Relaxed crystal structures

AuHg (P-3m1), relaxed in r2SCAN+rVV10:
{"group": "P-3m1", "cell": {"a": 3.112, "c": 9.349}, "sites": [["Au", "2d", "1/3", "2/3", 0.1169], ["Hg", "2d", "1/3", "2/3", 0.6366]]}

AuBi (R-3m), relaxed in r2SCAN+rVV10:
{"group": "R-3m", "cell": {"a": 4.223, "c": 19.856}, "sites": [["Au", "6c", 0, 0, 0.3665], ["Bi", "6c", 0, 0, 0.1041]]}

AuPo (C2/m), relaxed in r2SCAN+rVV10:
{"group": "C2/m", "cell": {"a": 7.908, "b": 4.176, "c": 7.099, "beta": 111.12}, "sites": [["Au", "2a", 0, 0, 0], ["Au", "2d", 0, 0.5, 0.5], ["Po", "4i", 0.195, 0, 0.7489]]}

AuTl (P4/nmm), relaxed in r2SCAN:
{"group": "P4/nmm", "origin": 2, "cell": {"a": 3.912, "c": 6.701}, "sites": [["Au", "2a", 0.75, 0.25, 0], ["Tl", "2c", 0.25, 0.25, 0.3468]]}
